Relaxed surfaces of BiAg17 (C2/m)

Miller indices refer to the conventional cell with roughly a = 5.1 Å, b = 8.8 Å, c = 29.3 Å, beta = 88.3°. A slab's termination, or an adsorbate's site, needn't be the most stable one. Unless it was free, the lattice is the bulk crystal's, which may come from another functional.

A (001) slab with S added as an adsorbate (102 Ag, 6 Bi and 1 S atoms), relaxed in r2SCAN with the first 54 atoms held:
109
Lattice="-7.4999 4.3663 0 -0.063 -8.7326 0 0 0 42.0861" pbc="T T F"
Bi -3.143 -5.398 6.084
Bi -5.622 -1.032 6.084
Bi -0.601 -1.032 6.084
Ag -0.648 -6.862 6.77
Ag -5.647 -3.951 6.77
Ag -0.626 -3.951 6.77
Ag -3.127 -2.495 6.77
Ag -3.105 0.415 6.77
Ag -5.606 1.871 6.77
Ag -2.347 -6.863 9.11
Ag -4.809 -5.43 9.11
Ag -7.349 -4 9.106
Ag -2.328 -4 9.106
Ag -4.826 -2.497 9.11
Ag -7.288 -1.063 9.11
Ag -2.267 -1.063 9.11
Ag -4.807 0.367 9.106
Ag -7.305 1.87 9.11
Ag -0.66 -6.882 11.454
Ag -3.159 -5.427 11.5
Ag -5.659 -3.971 11.454
Ag -0.638 -3.971 11.454
Ag -3.138 -2.515 11.454
Ag -5.638 -1.061 11.5
Ag -0.617 -1.061 11.5
Ag -3.117 0.395 11.454
Ag -5.617 1.851 11.454
Ag -2.34 -6.906 13.847
Ag -4.851 -5.444 13.847
Ag -7.339 -3.982 13.842
Ag -2.318 -3.982 13.842
Ag -4.819 -2.54 13.847
Ag -7.33 -1.078 13.847
Ag -2.309 -1.078 13.847
Ag -4.797 0.384 13.842
Ag -7.298 1.826 13.847
Ag -0.667 -6.897 16.227
Ag -3.167 -5.439 16.223
Ag -5.668 -3.985 16.227
Ag -0.647 -3.985 16.227
Ag -3.146 -2.53 16.227
Ag -5.646 -1.073 16.223
Ag -0.625 -1.073 16.223
Ag -3.126 0.381 16.227
Ag -5.625 1.836 16.227
Ag -2.35 -6.912 18.603
Ag -4.851 -5.456 18.603
Ag -7.35 -4 18.609
Ag -2.329 -4 18.609
Ag -4.829 -2.546 18.603
Ag -7.33 -1.09 18.603
Ag -2.309 -1.09 18.603
Ag -4.808 0.366 18.609
Ag -7.308 1.82 18.603
Ag -0.671 -6.905 20.988
Ag -3.172 -5.45 20.98
Ag -5.671 -3.994 20.989
Ag -0.65 -3.994 20.988
Ag -3.15 -2.538 20.99
Ag -5.651 -1.084 20.981
Ag -0.629 -1.083 20.982
Ag -3.128 0.372 20.988
Ag -5.63 1.829 20.986
Ag -2.35 -6.917 23.372
Ag -4.851 -5.463 23.375
Ag -7.353 -4.007 23.381
Ag -2.331 -4.008 23.373
Ag -4.832 -2.55 23.376
Ag -7.328 -1.098 23.372
Ag -2.307 -1.094 23.376
Ag -4.812 0.359 23.372
Ag -7.309 1.817 23.375
Ag -0.648 -4.003 25.75
Ag -0.676 -6.903 25.766
Ag -3.172 -5.46 25.754
Ag -5.669 -4.001 25.757
Ag -3.153 -2.54 25.751
Ag -5.655 -1.085 25.76
Ag -0.631 -1.092 25.762
Ag -3.131 0.371 25.755
Ag -5.633 1.827 25.759
Ag -4.838 -5.47 28.149
Ag -7.352 -4.009 28.124
Ag -2.331 -4.011 28.119
Ag -4.837 -2.543 28.141
Ag -2.317 -1.09 28.141
Ag -4.811 0.356 28.143
Ag -7.315 1.795 28.15
Ag -2.346 -6.92 28.173
Ag -7.336 -1.104 28.175
Ag -3.136 -5.444 30.529
Ag -5.672 -4.011 30.475
Ag -0.682 -4.027 30.531
Ag -3.152 -2.549 30.468
Ag -5.663 -1.052 30.528
Ag -0.624 -1.095 30.476
Ag -3.157 0.392 30.524
Ag -5.634 1.823 30.496
Ag -0.645 -6.962 30.572
Ag -4.835 -5.503 32.826
Ag -4.845 -2.558 32.801
Ag -2.303 -1.092 32.801
Ag -7.288 1.779 32.826
Ag -2.407 -6.971 32.907
Ag -7.268 -1.077 32.912
Bi -2.358 -3.971 33.398
Bi -7.346 -4.021 33.555
Bi -4.817 0.364 33.625
S -0.966 -6.428 34.972

A (001) slab with S added as an adsorbate (102 Ag, 6 Bi and 1 S atoms), relaxed in r2SCAN with the first 54 atoms held:
109
Lattice="-7.4999 4.3663 0 -0.063 -8.7326 0 0 0 42.0861" pbc="T T F"
Bi -3.143 -5.398 6.084
Bi -5.622 -1.032 6.084
Bi -0.601 -1.032 6.084
Ag -0.648 -6.862 6.77
Ag -5.647 -3.951 6.77
Ag -0.626 -3.951 6.77
Ag -3.127 -2.495 6.77
Ag -3.105 0.415 6.77
Ag -5.606 1.871 6.77
Ag -2.347 -6.863 9.11
Ag -4.809 -5.43 9.11
Ag -7.349 -4 9.106
Ag -2.328 -4 9.106
Ag -4.826 -2.497 9.11
Ag -7.288 -1.063 9.11
Ag -2.267 -1.063 9.11
Ag -4.807 0.367 9.106
Ag -7.305 1.87 9.11
Ag -0.66 -6.882 11.454
Ag -3.159 -5.427 11.5
Ag -5.659 -3.971 11.454
Ag -0.638 -3.971 11.454
Ag -3.138 -2.515 11.454
Ag -5.638 -1.061 11.5
Ag -0.617 -1.061 11.5
Ag -3.117 0.395 11.454
Ag -5.617 1.851 11.454
Ag -2.34 -6.906 13.847
Ag -4.851 -5.444 13.847
Ag -7.339 -3.982 13.842
Ag -2.318 -3.982 13.842
Ag -4.819 -2.54 13.847
Ag -7.33 -1.078 13.847
Ag -2.309 -1.078 13.847
Ag -4.797 0.384 13.842
Ag -7.298 1.826 13.847
Ag -0.667 -6.897 16.227
Ag -3.167 -5.439 16.223
Ag -5.668 -3.985 16.227
Ag -0.647 -3.985 16.227
Ag -3.146 -2.53 16.227
Ag -5.646 -1.073 16.223
Ag -0.625 -1.073 16.223
Ag -3.126 0.381 16.227
Ag -5.625 1.836 16.227
Ag -2.35 -6.912 18.603
Ag -4.851 -5.456 18.603
Ag -7.35 -4 18.609
Ag -2.329 -4 18.609
Ag -4.829 -2.546 18.603
Ag -7.33 -1.09 18.603
Ag -2.309 -1.09 18.603
Ag -4.808 0.366 18.609
Ag -7.308 1.82 18.603
Ag -0.67 -6.899 20.991
Ag -3.169 -5.443 20.985
Ag -5.669 -3.989 20.991
Ag -0.648 -3.989 20.987
Ag -3.15 -2.533 20.987
Ag -5.649 -1.079 20.981
Ag -0.627 -1.076 20.982
Ag -3.126 0.378 20.987
Ag -5.628 1.834 20.987
Ag -2.348 -6.906 23.377
Ag -4.846 -5.452 23.377
Ag -7.348 -3.998 23.379
Ag -2.327 -3.997 23.378
Ag -4.825 -2.539 23.375
Ag -7.326 -1.084 23.375
Ag -2.303 -1.085 23.37
Ag -4.807 0.368 23.371
Ag -7.306 1.828 23.37
Ag -0.667 -6.891 25.754
Ag -3.169 -5.443 25.76
Ag -5.663 -3.982 25.754
Ag -0.639 -3.98 25.756
Ag -3.145 -2.521 25.756
Ag -5.647 -1.075 25.759
Ag -0.628 -1.078 25.765
Ag -3.125 0.377 25.755
Ag -5.629 1.835 25.755
Ag -2.345 -6.917 28.138
Ag -4.857 -5.454 28.138
Ag -7.345 -3.993 28.13
Ag -2.322 -3.989 28.119
Ag -4.804 0.373 28.135
Ag -4.813 -2.534 28.151
Ag -7.327 -1.07 28.151
Ag -2.295 -1.082 28.172
Ag -7.308 1.836 28.172
Ag -3.168 -5.442 30.449
Ag -0.656 -6.883 30.489
Ag -5.661 -3.969 30.489
Ag -0.673 -3.959 30.527
Ag -3.11 -2.54 30.527
Ag -5.637 -1.059 30.502
Ag -3.148 0.365 30.514
Ag -5.628 1.809 30.514
Ag -0.594 -1.021 30.572
Ag -2.351 -6.899 32.805
Ag -4.839 -5.451 32.805
Ag -4.816 -2.503 32.831
Ag -7.299 -1.057 32.831
Ag -2.381 -1.01 32.889
Ag -7.202 1.797 32.889
Bi -7.333 -3.971 33.43
Bi -2.299 -3.949 33.492
Bi -4.786 0.404 33.681
S -1.119 -1.921 34.931

A (001) slab with S added as an adsorbate (102 Ag, 6 Bi and 1 S atoms), relaxed in r2SCAN with the first 54 atoms held:
109
Lattice="-7.4999 4.3663 0 -0.063 -8.7326 0 0 0 42.0861" pbc="T T F"
Bi -3.143 -5.398 6.084
Bi -5.622 -1.032 6.084
Bi -0.601 -1.032 6.084
Ag -0.648 -6.862 6.77
Ag -5.647 -3.951 6.77
Ag -0.626 -3.951 6.77
Ag -3.127 -2.495 6.77
Ag -3.105 0.415 6.77
Ag -5.606 1.871 6.77
Ag -2.347 -6.863 9.11
Ag -4.809 -5.43 9.11
Ag -7.349 -4 9.106
Ag -2.328 -4 9.106
Ag -4.826 -2.497 9.11
Ag -7.288 -1.063 9.11
Ag -2.267 -1.063 9.11
Ag -4.807 0.367 9.106
Ag -7.305 1.87 9.11
Ag -0.66 -6.882 11.454
Ag -3.159 -5.427 11.5
Ag -5.659 -3.971 11.454
Ag -0.638 -3.971 11.454
Ag -3.138 -2.515 11.454
Ag -5.638 -1.061 11.5
Ag -0.617 -1.061 11.5
Ag -3.117 0.395 11.454
Ag -5.617 1.851 11.454
Ag -2.34 -6.906 13.847
Ag -4.851 -5.444 13.847
Ag -7.339 -3.982 13.842
Ag -2.318 -3.982 13.842
Ag -4.819 -2.54 13.847
Ag -7.33 -1.078 13.847
Ag -2.309 -1.078 13.847
Ag -4.797 0.384 13.842
Ag -7.298 1.826 13.847
Ag -0.667 -6.897 16.227
Ag -3.167 -5.439 16.223
Ag -5.668 -3.985 16.227
Ag -0.647 -3.985 16.227
Ag -3.146 -2.53 16.227
Ag -5.646 -1.073 16.223
Ag -0.625 -1.073 16.223
Ag -3.126 0.381 16.227
Ag -5.625 1.836 16.227
Ag -2.35 -6.912 18.603
Ag -4.851 -5.456 18.603
Ag -7.35 -4 18.609
Ag -2.329 -4 18.609
Ag -4.829 -2.546 18.603
Ag -7.33 -1.09 18.603
Ag -2.309 -1.09 18.603
Ag -4.808 0.366 18.609
Ag -7.308 1.82 18.603
Ag -0.677 -6.935 20.987
Ag -3.176 -5.482 20.983
Ag -5.675 -4.025 20.988
Ag -0.656 -4.025 20.991
Ag -3.155 -2.57 20.99
Ag -5.655 -1.115 20.98
Ag -0.635 -1.116 20.979
Ag -3.134 0.341 20.992
Ag -5.634 1.796 20.988
Ag -2.357 -6.98 23.379
Ag -4.857 -5.526 23.376
Ag -7.36 -4.072 23.37
Ag -2.338 -4.072 23.379
Ag -4.838 -2.612 23.376
Ag -7.334 -1.158 23.373
Ag -2.313 -1.158 23.378
Ag -4.817 0.295 23.38
Ag -7.315 1.753 23.373
Ag -0.676 -6.995 25.757
Ag -3.184 -5.544 25.759
Ag -5.679 -4.087 25.755
Ag -0.655 -4.086 25.762
Ag -3.163 -2.631 25.754
Ag -5.667 -1.18 25.764
Ag -0.634 -1.178 25.76
Ag -3.134 0.279 25.759
Ag -5.646 1.737 25.759
Ag -2.347 -7.019 28.141
Ag -7.364 -4.121 28.14
Ag -2.342 -4.121 28.135
Ag -2.304 -1.224 28.141
Ag -4.82 0.245 28.119
Ag -4.868 -5.586 28.15
Ag -4.847 -2.658 28.151
Ag -7.346 -1.202 28.178
Ag -7.324 1.691 28.178
Ag -3.118 0.242 30.44
Ag -0.648 -7.044 30.531
Ag -3.192 -5.576 30.499
Ag -5.694 -4.127 30.486
Ag -3.174 -2.671 30.495
Ag -5.667 -1.171 30.529
Ag -0.602 -1.204 30.537
Ag -5.647 1.656 30.524
Ag -0.713 -4.126 30.582
Ag -2.349 -7.06 32.817
Ag -4.923 -5.59 32.823
Ag -4.903 -2.701 32.82
Ag -2.304 -1.236 32.817
Ag -7.371 -1.325 32.934
Ag -7.342 1.754 32.931
Bi -2.43 -4.148 33.371
Bi -4.829 0.215 33.487
Bi -7.428 -4.153 33.717
S -7.02 0.216 34.969

A (001) slab (102 Ag and 6 Bi atoms), relaxed in r2SCAN with the first 54 atoms held:
108
Lattice="-7.4999 4.3663 0 -0.063 -8.7326 0 0 0 42.0861" pbc="T T F"
Bi -3.143 -5.398 6.084
Bi -5.622 -1.032 6.084
Bi -0.601 -1.032 6.084
Ag -0.648 -6.862 6.77
Ag -5.647 -3.951 6.77
Ag -0.626 -3.951 6.77
Ag -3.127 -2.495 6.77
Ag -3.105 0.415 6.77
Ag -5.606 1.871 6.77
Ag -2.347 -6.863 9.11
Ag -4.809 -5.43 9.11
Ag -7.349 -4 9.106
Ag -2.328 -4 9.106
Ag -4.826 -2.497 9.11
Ag -7.288 -1.063 9.11
Ag -2.267 -1.063 9.11
Ag -4.807 0.367 9.106
Ag -7.305 1.87 9.11
Ag -0.66 -6.882 11.454
Ag -3.159 -5.427 11.5
Ag -5.659 -3.971 11.454
Ag -0.638 -3.971 11.454
Ag -3.138 -2.515 11.454
Ag -5.638 -1.061 11.5
Ag -0.617 -1.061 11.5
Ag -3.117 0.395 11.454
Ag -5.617 1.851 11.454
Ag -2.34 -6.906 13.847
Ag -4.851 -5.444 13.847
Ag -7.339 -3.982 13.842
Ag -2.318 -3.982 13.842
Ag -4.819 -2.54 13.847
Ag -7.33 -1.078 13.847
Ag -2.309 -1.078 13.847
Ag -4.797 0.384 13.842
Ag -7.298 1.826 13.847
Ag -0.667 -6.897 16.227
Ag -3.167 -5.439 16.223
Ag -5.668 -3.985 16.227
Ag -0.647 -3.985 16.227
Ag -3.146 -2.53 16.227
Ag -5.646 -1.073 16.223
Ag -0.625 -1.073 16.223
Ag -3.126 0.381 16.227
Ag -5.625 1.836 16.227
Ag -2.35 -6.912 18.603
Ag -4.851 -5.456 18.603
Ag -7.35 -4 18.609
Ag -2.329 -4 18.609
Ag -4.829 -2.546 18.603
Ag -7.33 -1.09 18.603
Ag -2.309 -1.09 18.603
Ag -4.808 0.366 18.609
Ag -7.308 1.82 18.603
Ag -0.676 -6.916 20.987
Ag -3.176 -5.463 20.98
Ag -5.674 -4.006 20.987
Ag -0.653 -4.006 20.987
Ag -3.155 -2.55 20.987
Ag -5.655 -1.096 20.98
Ag -0.634 -1.096 20.98
Ag -3.132 0.36 20.987
Ag -5.634 1.816 20.987
Ag -2.36 -6.941 23.374
Ag -4.858 -5.486 23.374
Ag -7.361 -4.034 23.373
Ag -2.34 -4.034 23.374
Ag -4.839 -2.575 23.374
Ag -7.337 -1.12 23.374
Ag -2.316 -1.12 23.374
Ag -4.819 0.333 23.374
Ag -7.318 1.792 23.374
Ag -0.687 -6.94 25.754
Ag -3.187 -5.495 25.759
Ag -5.679 -4.034 25.754
Ag -0.658 -4.034 25.754
Ag -3.166 -2.574 25.754
Ag -5.666 -1.128 25.759
Ag -0.645 -1.128 25.759
Ag -3.137 0.332 25.754
Ag -5.645 1.793 25.754
Ag -7.368 -4.055 28.118
Ag -2.347 -4.055 28.117
Ag -4.826 0.311 28.117
Ag -2.368 -6.967 28.16
Ag -4.868 -5.511 28.16
Ag -4.847 -2.6 28.16
Ag -7.348 -1.145 28.16
Ag -2.326 -1.145 28.16
Ag -7.327 1.766 28.16
Ag -0.682 -6.984 30.503
Ag -3.179 -5.485 30.507
Ag -5.715 -4.054 30.502
Ag -0.693 -4.054 30.501
Ag -3.161 -2.617 30.503
Ag -5.658 -1.118 30.506
Ag -0.637 -1.118 30.508
Ag -3.173 0.312 30.502
Ag -5.64 1.749 30.503
Ag -2.38 -6.983 32.85
Ag -4.881 -5.527 32.85
Ag -4.86 -2.615 32.849
Ag -7.36 -1.16 32.85
Ag -7.338 1.749 32.85
Ag -2.339 -1.16 32.85
Bi -7.383 -4.075 33.452
Bi -2.363 -4.075 33.452
Bi -4.84 0.292 33.454
